Relaxed structures from a DFT study of Al(CH3CH(CH2)CH3)Cp adsorbed on Al-terminated γ-TiAl(110)

They can include metastable forms and reference structures, such as a clean host or a free molecule. Learned potentials proposed many of the starting structures, and made any amorphous part.

A slab (Al65C9H14Ti48), relaxed in rev-vdW-DF2 with the first 64 atoms held:
136
Lattice="13.8647 0 0 -4.3372 13.1689 0 0 0 27.5" pbc="T T F"
Al 5.795 0.823 6
Al 12.727 0.823 6
Al 3.519 2.469 6
Al 10.452 2.469 6
Al 1.244 4.115 6
Al 8.177 4.115 6
Al -1.031 5.761 6
Al 5.901 5.761 6
Al 3.626 7.407 6
Al 10.559 7.407 6
Al 1.351 9.054 6
Al 8.283 9.054 6
Al -0.924 10.7 6
Al 6.008 10.7 6
Al -3.2 12.346 6
Al 3.733 12.346 6
Ti 3.466 0 7.404
Ti 10.399 0 7.404
Ti 1.191 1.646 7.404
Ti 8.123 1.646 7.404
Ti -1.084 3.292 7.404
Ti 5.848 3.292 7.404
Ti 3.573 4.938 7.404
Ti 10.505 4.938 7.404
Ti 1.298 6.584 7.404
Ti 8.23 6.584 7.404
Ti -0.978 8.23 7.404
Ti 5.955 8.23 7.404
Ti -3.253 9.877 7.404
Ti 3.679 9.877 7.404
Ti 1.404 11.523 7.404
Ti 8.337 11.523 7.404
Al 5.795 0.823 8.808
Al 12.727 0.823 8.808
Al 3.519 2.469 8.808
Al 10.452 2.469 8.808
Al 1.244 4.115 8.808
Al 8.177 4.115 8.808
Al -1.031 5.761 8.808
Al 5.901 5.761 8.808
Al 3.626 7.407 8.808
Al 10.559 7.407 8.808
Al 1.351 9.054 8.808
Al 8.283 9.054 8.808
Al -0.924 10.7 8.808
Al 6.008 10.7 8.808
Al -3.2 12.346 8.808
Al 3.733 12.346 8.808
Ti 3.466 0 10.212
Ti 10.399 0 10.212
Ti 1.191 1.646 10.212
Ti 8.123 1.646 10.212
Ti -1.084 3.292 10.212
Ti 5.848 3.292 10.212
Ti 3.573 4.938 10.212
Ti 10.505 4.938 10.212
Ti 1.298 6.584 10.212
Ti 8.23 6.584 10.212
Ti -0.978 8.23 10.212
Ti 5.955 8.23 10.212
Ti -3.253 9.877 10.212
Ti 3.679 9.877 10.212
Ti 1.404 11.523 10.212
Ti 8.337 11.523 10.212
Al 5.8 0.818 11.636
Al 12.713 0.831 11.627
Al 3.524 2.466 11.626
Al 10.438 2.473 11.629
Al 1.256 4.119 11.622
Al 5.913 5.75 11.634
Al -1.018 5.772 11.616
Al 3.633 7.398 11.626
Al 10.557 7.425 11.622
Al 1.352 9.045 11.618
Al 8.279 9.059 11.633
Al -0.932 10.696 11.614
Al 6.002 10.704 11.641
Al -3.211 12.35 11.624
Al 3.736 12.346 11.642
Al 8.183 4.093 11.651
Ti 1.187 1.651 13.028
Ti -1.062 3.329 13.033
Ti 3.595 4.93 13.047
Ti 10.553 5.006 13.035
Ti 1.311 6.579 13.037
Ti -0.978 8.233 13.029
Ti 5.957 8.213 13.044
Ti 3.672 9.85 13.049
Ti -3.261 9.896 13.04
Ti 1.385 11.492 13.014
Ti -0.886 13.155 13.026
Ti 10.374 0.013 13.089
Ti 5.85 3.261 13.057
Ti 8.25 6.584 13.059
Ti 8.319 11.544 13.051
Ti 8.089 1.574 13.171
Al 12.733 0.849 14.333
Al 3.507 2.455 14.337
Al 10.538 2.554 14.33
Al -0.93 10.695 14.345
Al 1.259 4.118 14.358
Al 8.216 4.121 14.351
Al 5.924 5.744 14.366
Al -1.009 5.779 14.368
Al 3.633 7.395 14.365
Al 10.569 7.438 14.366
Al 1.344 9.043 14.354
Al 8.281 9.066 14.361
Al 5.995 10.679 14.367
Al 3.693 12.25 14.438
Al -3.205 12.358 14.358
Al 5.742 0.776 14.464
Al 8.55 1.54 15.812
H 10.902 2.837 16.513
H 0.196 12.652 16.526
C 1.194 12.987 16.803
H 2.354 11.065 16.861
C 10.02 2.363 17.009
C 2.328 12.142 17.012
H 6.601 12.899 17.014
H 12.363 0.769 17.21
C 5.888 1.131 17.154
H 5.231 1.999 17.164
H 9.475 3.252 17.395
C 3.375 12.93 17.501
C 7.258 1.133 17.557
C 11.462 0.39 17.725
H 4.349 12.564 17.825
C 10.59 1.556 18.193
H 7.698 1.912 18.181
H 12.244 2.909 18.611
H 7.469 12.949 18.575
H 9.746 1.14 18.775
C 11.385 2.465 19.14
H 10.762 3.289 19.519
H 11.773 1.903 20.004

A slab (Al65C9H14Ti48), relaxed in rev-vdW-DF2 with the first 64 atoms held:
136
Lattice="13.8647 0 0 -4.3372 13.1689 0 0 0 27.5" pbc="T T F"
Al 5.795 0.823 6
Al 12.727 0.823 6
Al 3.519 2.469 6
Al 10.452 2.469 6
Al 1.244 4.115 6
Al 8.177 4.115 6
Al -1.031 5.761 6
Al 5.901 5.761 6
Al 3.626 7.407 6
Al 10.559 7.407 6
Al 1.351 9.054 6
Al 8.283 9.054 6
Al -0.924 10.7 6
Al 6.008 10.7 6
Al -3.2 12.346 6
Al 3.733 12.346 6
Ti 3.466 0 7.404
Ti 10.399 0 7.404
Ti 1.191 1.646 7.404
Ti 8.123 1.646 7.404
Ti -1.084 3.292 7.404
Ti 5.848 3.292 7.404
Ti 3.573 4.938 7.404
Ti 10.505 4.938 7.404
Ti 1.298 6.584 7.404
Ti 8.23 6.584 7.404
Ti -0.978 8.23 7.404
Ti 5.955 8.23 7.404
Ti -3.253 9.877 7.404
Ti 3.679 9.877 7.404
Ti 1.404 11.523 7.404
Ti 8.337 11.523 7.404
Al 5.795 0.823 8.808
Al 12.727 0.823 8.808
Al 3.519 2.469 8.808
Al 10.452 2.469 8.808
Al 1.244 4.115 8.808
Al 8.177 4.115 8.808
Al -1.031 5.761 8.808
Al 5.901 5.761 8.808
Al 3.626 7.407 8.808
Al 10.559 7.407 8.808
Al 1.351 9.054 8.808
Al 8.283 9.054 8.808
Al -0.924 10.7 8.808
Al 6.008 10.7 8.808
Al -3.2 12.346 8.808
Al 3.733 12.346 8.808
Ti 3.466 0 10.212
Ti 10.399 0 10.212
Ti 1.191 1.646 10.212
Ti 8.123 1.646 10.212
Ti -1.084 3.292 10.212
Ti 5.848 3.292 10.212
Ti 3.573 4.938 10.212
Ti 10.505 4.938 10.212
Ti 1.298 6.584 10.212
Ti 8.23 6.584 10.212
Ti -0.978 8.23 10.212
Ti 5.955 8.23 10.212
Ti -3.253 9.877 10.212
Ti 3.679 9.877 10.212
Ti 1.404 11.523 10.212
Ti 8.337 11.523 10.212
Al 5.795 0.832 11.623
Al 12.726 0.815 11.615
Al 3.513 2.471 11.626
Al 10.442 2.469 11.618
Al 1.237 4.114 11.629
Al 8.165 4.12 11.626
Al -1.035 5.766 11.638
Al 5.89 5.769 11.633
Al 3.609 7.406 11.648
Al 10.567 7.405 11.642
Al 1.36 9.043 11.647
Al 8.289 9.053 11.632
Al -0.915 10.69 11.627
Al 6.022 10.705 11.622
Al -3.193 12.337 11.624
Al 3.736 12.36 11.618
Ti 3.472 0.006 13.027
Ti 10.4 0.006 13.027
Ti 1.179 1.629 13.031
Ti 8.113 1.66 13.038
Ti 5.83 3.306 13.046
Ti 12.755 3.265 13.016
Ti 3.544 4.924 13.044
Ti 10.482 4.923 13.047
Ti 8.216 6.586 13.045
Ti 3.719 9.936 13.043
Ti 1.424 11.543 13.043
Ti 8.356 11.524 13.037
Ti 1.252 6.532 13.122
Ti -0.944 8.219 13.103
Ti 5.95 8.255 13.061
Ti -3.229 9.865 13.051
Al 12.722 0.818 14.35
Al 3.503 2.459 14.345
Al 3.625 7.439 14.348
Al -0.92 10.726 14.329
Al 5.791 0.834 14.359
Al 10.441 2.462 14.356
Al 1.214 4.063 14.427
Al 8.16 4.121 14.365
Al -1.104 5.69 14.421
Al 5.876 5.777 14.362
Al 10.552 7.39 14.366
Al 8.294 9.057 14.359
Al 6.034 10.726 14.358
Al -3.191 12.347 14.355
Al 3.742 12.377 14.358
Al 1.428 9.197 14.467
Al 1.101 6.977 15.701
H 0.895 9.882 16.506
H 3.656 9.993 16.538
H 0.328 2.622 16.663
C 1.129 8.836 16.797
C 0.32 3.685 16.896
H 11.986 4.153 16.913
C -0.855 4.494 17.048
H 2.475 4.138 17.203
C 1.438 4.471 17.179
H 0.169 8.549 17.277
C -0.46 5.77 17.44
C 0.994 5.81 17.48
C 3.225 10.066 17.548
H 2.686 11.027 17.614
H -1.126 6.594 17.696
H 2.892 7.977 17.774
C 2.278 8.9 17.836
H 1.556 6.461 18.152
H 4.054 10.087 18.271
C 1.724 9.005 19.262
H 1.141 9.934 19.371
H 1.056 8.166 19.509
H 2.536 9.024 20.005

A slab (Al65C9H14Ti48), relaxed in rev-vdW-DF2 with the first 64 atoms held:
136
Lattice="13.8647 0 0 -4.3372 13.1689 0 0 0 27.5" pbc="T T F"
Al 5.795 0.823 6
Al 12.727 0.823 6
Al 3.519 2.469 6
Al 10.452 2.469 6
Al 1.244 4.115 6
Al 8.177 4.115 6
Al -1.031 5.761 6
Al 5.901 5.761 6
Al 3.626 7.407 6
Al 10.559 7.407 6
Al 1.351 9.054 6
Al 8.283 9.054 6
Al -0.924 10.7 6
Al 6.008 10.7 6
Al -3.2 12.346 6
Al 3.733 12.346 6
Ti 3.466 0 7.404
Ti 10.399 0 7.404
Ti 1.191 1.646 7.404
Ti 8.123 1.646 7.404
Ti -1.084 3.292 7.404
Ti 5.848 3.292 7.404
Ti 3.573 4.938 7.404
Ti 10.505 4.938 7.404
Ti 1.298 6.584 7.404
Ti 8.23 6.584 7.404
Ti -0.978 8.23 7.404
Ti 5.955 8.23 7.404
Ti -3.253 9.877 7.404
Ti 3.679 9.877 7.404
Ti 1.404 11.523 7.404
Ti 8.337 11.523 7.404
Al 5.795 0.823 8.808
Al 12.727 0.823 8.808
Al 3.519 2.469 8.808
Al 10.452 2.469 8.808
Al 1.244 4.115 8.808
Al 8.177 4.115 8.808
Al -1.031 5.761 8.808
Al 5.901 5.761 8.808
Al 3.626 7.407 8.808
Al 10.559 7.407 8.808
Al 1.351 9.054 8.808
Al 8.283 9.054 8.808
Al -0.924 10.7 8.808
Al 6.008 10.7 8.808
Al -3.2 12.346 8.808
Al 3.733 12.346 8.808
Ti 3.466 0 10.212
Ti 10.399 0 10.212
Ti 1.191 1.646 10.212
Ti 8.123 1.646 10.212
Ti -1.084 3.292 10.212
Ti 5.848 3.292 10.212
Ti 3.573 4.938 10.212
Ti 10.505 4.938 10.212
Ti 1.298 6.584 10.212
Ti 8.23 6.584 10.212
Ti -0.978 8.23 10.212
Ti 5.955 8.23 10.212
Ti -3.253 9.877 10.212
Ti 3.679 9.877 10.212
Ti 1.404 11.523 10.212
Ti 8.337 11.523 10.212
Al 5.804 0.811 11.625
Al 12.734 0.82 11.633
Al 3.531 2.458 11.629
Al 10.47 2.473 11.622
Al 1.252 4.105 11.624
Al 8.184 4.131 11.616
Al -1.032 5.752 11.614
Al 5.902 5.774 11.621
Al 3.621 7.411 11.625
Al 10.55 7.405 11.619
Al 1.344 9.056 11.636
Al 8.272 9.057 11.626
Al -0.927 10.702 11.642
Al 5.993 10.708 11.634
Al -3.194 12.342 11.642
Al 3.709 12.345 11.651
Ti 8.178 1.716 13.035
Ti -1.061 3.29 13.04
Ti 5.879 3.325 13.032
Ti 3.58 4.937 13.027
Ti 10.51 4.939 13.028
Ti 1.29 6.567 13.028
Ti 8.222 6.596 13.037
Ti -1 8.201 13.016
Ti 5.939 8.249 13.046
Ti 10.586 9.859 13.048
Ti 8.318 11.519 13.046
Ti 10.39 0.019 13.061
Ti 1.219 1.636 13.055
Ti 3.648 9.869 13.055
Ti -0.847 13.151 13.093
Ti 1.344 11.465 13.165
Al 5.864 0.927 14.319
Al 3.543 2.486 14.336
Al -1.033 5.752 14.343
Al 3.616 7.392 14.335
Al 12.738 0.823 14.361
Al 10.48 2.488 14.367
Al 1.259 4.116 14.357
Al 8.189 4.143 14.368
Al 5.9 5.776 14.358
Al 10.551 7.397 14.358
Al 8.268 9.056 14.365
Al -1.007 10.625 14.434
Al 5.98 10.716 14.368
Al -3.214 12.325 14.368
Al 3.72 12.384 14.355
Al 1.323 8.991 14.467
Al 1.151 11.896 15.806
H 5.608 1.395 16.432
H 0.215 7.462 16.548
C 0.333 8.504 16.836
C 5.402 0.434 16.965
H -1.791 9.202 17.011
H 2.544 8.702 17.069
C 1.554 9.153 17.084
C -0.729 9.419 17.097
H 4.324 0.535 17.21
H 8.071 1.187 17.244
C 1.272 10.495 17.499
C -0.166 10.622 17.544
H 3.656 12.597 17.464
C 7.748 0.394 17.94
H -0.72 11.491 17.897
H 1.972 11.1 18.075
C 6.255 0.527 18.247
H 6.274 2.702 18.357
H 8.357 0.477 18.853
H 1.622 12.877 18.929
C 5.982 1.844 18.985
H 4.914 1.952 19.226
H 6.553 1.904 19.926

A slab (Al65C9H14Ti48), relaxed in rev-vdW-DF2 with the first 64 atoms held:
136
Lattice="13.8647 0 0 -4.3372 13.1689 0 0 0 27.5" pbc="T T F"
Al 5.795 0.823 6
Al 12.727 0.823 6
Al 3.519 2.469 6
Al 10.452 2.469 6
Al 1.244 4.115 6
Al 8.177 4.115 6
Al -1.031 5.761 6
Al 5.901 5.761 6
Al 3.626 7.407 6
Al 10.559 7.407 6
Al 1.351 9.054 6
Al 8.283 9.054 6
Al -0.924 10.7 6
Al 6.008 10.7 6
Al -3.2 12.346 6
Al 3.733 12.346 6
Ti 3.466 0 7.404
Ti 10.399 0 7.404
Ti 1.191 1.646 7.404
Ti 8.123 1.646 7.404
Ti -1.084 3.292 7.404
Ti 5.848 3.292 7.404
Ti 3.573 4.938 7.404
Ti 10.505 4.938 7.404
Ti 1.298 6.584 7.404
Ti 8.23 6.584 7.404
Ti -0.978 8.23 7.404
Ti 5.955 8.23 7.404
Ti -3.253 9.877 7.404
Ti 3.679 9.877 7.404
Ti 1.404 11.523 7.404
Ti 8.337 11.523 7.404
Al 5.795 0.823 8.808
Al 12.727 0.823 8.808
Al 3.519 2.469 8.808
Al 10.452 2.469 8.808
Al 1.244 4.115 8.808
Al 8.177 4.115 8.808
Al -1.031 5.761 8.808
Al 5.901 5.761 8.808
Al 3.626 7.407 8.808
Al 10.559 7.407 8.808
Al 1.351 9.054 8.808
Al 8.283 9.054 8.808
Al -0.924 10.7 8.808
Al 6.008 10.7 8.808
Al -3.2 12.346 8.808
Al 3.733 12.346 8.808
Ti 3.466 0 10.212
Ti 10.399 0 10.212
Ti 1.191 1.646 10.212
Ti 8.123 1.646 10.212
Ti -1.084 3.292 10.212
Ti 5.848 3.292 10.212
Ti 3.573 4.938 10.212
Ti 10.505 4.938 10.212
Ti 1.298 6.584 10.212
Ti 8.23 6.584 10.212
Ti -0.978 8.23 10.212
Ti 5.955 8.23 10.212
Ti -3.253 9.877 10.212
Ti 3.679 9.877 10.212
Ti 1.404 11.523 10.212
Ti 8.337 11.523 10.212
Al 5.791 0.827 11.641
Al 12.741 0.817 11.623
Al 3.525 2.469 11.642
Al 10.461 2.471 11.614
Al 1.249 4.11 11.636
Al 8.176 4.123 11.616
Al -1.028 5.737 11.622
Al 5.893 5.773 11.624
Al 3.611 7.424 11.636
Al 10.545 7.39 11.612
Al 8.27 9.047 11.618
Al -0.908 10.695 11.622
Al 6.004 10.701 11.619
Al -3.185 12.336 11.628
Al 3.726 12.354 11.636
Al 1.343 9.081 11.659
Ti 10.415 0.009 13.017
Ti 8.146 1.681 13.012
Ti 5.857 3.334 13.047
Ti 12.788 3.262 13.044
Ti 10.506 4.926 13.028
Ti 3.571 4.966 13.047
Ti 8.216 6.585 13.032
Ti -1.027 8.144 13.026
Ti 5.93 8.239 13.042
Ti 10.584 9.825 13.022
Ti 8.343 11.511 13.024
Ti 1.208 1.618 13.058
Ti 1.277 6.591 13.068
Ti 3.677 9.92 13.059
Ti -0.847 13.161 13.08
Ti 1.438 11.613 13.185
Al 10.454 2.461 14.349
Al -1.006 10.597 14.277
Al 6.026 10.706 14.323
Al -3.206 12.303 14.334
Al 12.732 0.8 14.359
Al 5.842 0.944 14.423
Al 3.535 2.497 14.369
Al 1.248 4.103 14.364
Al 8.184 4.126 14.356
Al -1.041 5.723 14.37
Al 5.895 5.781 14.365
Al 3.602 7.439 14.371
Al 10.534 7.378 14.362
Al 8.269 9.045 14.355
Al 1.31 9.071 14.373
Al 3.79 12.4 14.491
Al 0.864 11.793 15.852
H -1.637 9.737 16.441
H 9.514 0.158 16.507
H -1.513 12.275 16.786
C 4.148 13.082 16.768
H 7.527 1.938 16.911
C 7.453 0.862 17.05
H 4.229 10.865 17.062
C -0.717 11.588 17.132
C 3.669 11.798 17.11
H 0.583 9.109 17.367
C -1.32 10.197 17.405
C 6.347 0.169 17.548
C 2.329 11.926 17.558
H -3.346 10.913 17.778
H 5.423 0.619 17.91
C -0.296 9.243 18.022
H 1.801 11.162 18.127
H -0.377 12.001 18.103
H -0.73 8.246 18.193
C -2.582 10.286 18.266
H -3.021 9.291 18.442
H 0.06 9.627 18.993
H -2.353 10.736 19.246
